Relaxed structures: NbSi2O6

A uniaxial stress strained NbSi2O6 along [0001]. Positive strain is tensile. Indices refer to the conventional cell of the ordered crystal (P-31m). The atoms and the rest of the lattice relaxed, so that the only stress is the imposed one.

NbSi2O6 (P-31m), relaxed in SCAN+rVV10 (VASP):
{"group": "P-31m", "cell": {"a": 4.622, "c": 4.418}, "sites": [["Nb", "1a", 0, 0, 0], ["O", "6k", 0, 0.3576, 0.281], ["Si", "2d", "1/3", "2/3", 0.5]]}

NbSi2O6 (P-31m), -0.75% uniaxial strain along [0001], relaxed in r2SCAN (VASP):
{"group": "P-31m", "cell": {"a": 4.639, "c": 4.4}, "sites": [["Nb", "1a", 0, 0, 0], ["O", "6k", 0, 0.3578, 0.2806], ["Si", "2d", "1/3", "2/3", 0.5]]}

NbSi2O6 (P-31m), -0.75% uniaxial strain along [0001], relaxed in PBEsol (VASP):
{"group": "P-31m", "cell": {"a": 4.646, "c": 4.384}, "sites": [["Nb", "1a", 0, 0, 0], ["O", "6k", 0, 0.3565, 0.2788], ["Si", "2d", "1/3", "2/3", 0.5]]}

NbSi2O6 (P-31m), -0.75% uniaxial strain along [0001], relaxed in SCAN+rVV10 (VASP):
{"group": "P-31m", "cell": {"a": 4.63, "c": 4.384}, "sites": [["Nb", "1a", 0, 0, 0], ["O", "6k", 0, 0.358, 0.2801], ["Si", "2d", "1/3", "2/3", 0.5]]}

NbSi2O6 (P-31m), +0.75% uniaxial strain along [0001], relaxed in r2SCAN (VASP):
{"group": "P-31m", "cell": {"a": 4.622, "c": 4.467}, "sites": [["Nb", "1a", 0, 0, 0], ["O", "6k", 0, 0.3572, 0.2821], ["Si", "2d", "1/3", "2/3", 0.5]]}

NbSi2O6 (P-31m), +0.75% uniaxial strain along [0001], relaxed in PBEsol (VASP):
{"group": "P-31m", "cell": {"a": 4.628, "c": 4.451}, "sites": [["Nb", "1a", 0, 0, 0], ["O", "6k", 0, 0.3558, 0.2803], ["Si", "2d", "1/3", "2/3", 0.5]]}

NbSi2O6 (P-31m), +0.75% uniaxial strain along [0001], relaxed in SCAN+rVV10 (VASP):
{"group": "P-31m", "cell": {"a": 4.613, "c": 4.45}, "sites": [["Nb", "1a", 0, 0, 0], ["O", "6k", 0, 0.3573, 0.2817], ["Si", "2d", "1/3", "2/3", 0.5]]}

NbSi2O6 (P-31m), +1.5% uniaxial strain along [0001], relaxed in r2SCAN (VASP):
{"group": "P-31m", "cell": {"a": 4.614, "c": 4.5}, "sites": [["Nb", "1a", 0, 0, 0], ["O", "6k", 0, 0.3569, 0.2829], ["Si", "2d", "1/3", "2/3", 0.5]]}

NbSi2O6 (P-31m), +1.5% uniaxial strain along [0001], relaxed in PBEsol (VASP):
{"group": "P-31m", "cell": {"a": 4.62, "c": 4.484}, "sites": [["Nb", "1a", 0, 0, 0], ["O", "6k", 0, 0.3555, 0.281], ["Si", "2d", "1/3", "2/3", 0.5]]}

NbSi2O6 (P-31m), +1.5% uniaxial strain along [0001], relaxed in SCAN+rVV10 (VASP):
{"group": "P-31m", "cell": {"a": 4.605, "c": 4.484}, "sites": [["Nb", "1a", 0, 0, 0], ["O", "6k", 0, 0.3569, 0.2825], ["Si", "2d", "1/3", "2/3", 0.5]]}

NbSi2O6 (P-31m), +1.5% uniaxial strain along [0001], other dimensions held, relaxed in r2SCAN (VASP):
{"group": "P-31m", "cell": {"a": 4.63, "c": 4.5}, "sites": [["Nb", "1a", 0, 0, 0], ["O", "6k", 0, 0.3569, 0.283], ["Si", "2d", "1/3", "2/3", 0.5]]}

NbSi2O6 (P-31m), +1.5% uniaxial strain along [0001], other dimensions held, relaxed in PBEsol (VASP):
{"group": "P-31m", "cell": {"a": 4.637, "c": 4.484}, "sites": [["Nb", "1a", 0, 0, 0], ["O", "6k", 0, 0.3555, 0.2812], ["Si", "2d", "1/3", "2/3", 0.5]]}

NbSi2O6 (P-31m), +1.5% uniaxial strain along [0001], other dimensions held, relaxed in SCAN+rVV10 (VASP):
{"group": "P-31m", "cell": {"a": 4.622, "c": 4.484}, "sites": [["Nb", "1a", 0, 0, 0], ["O", "6k", 0, 0.3569, 0.2826], ["Si", "2d", "1/3", "2/3", 0.5]]}
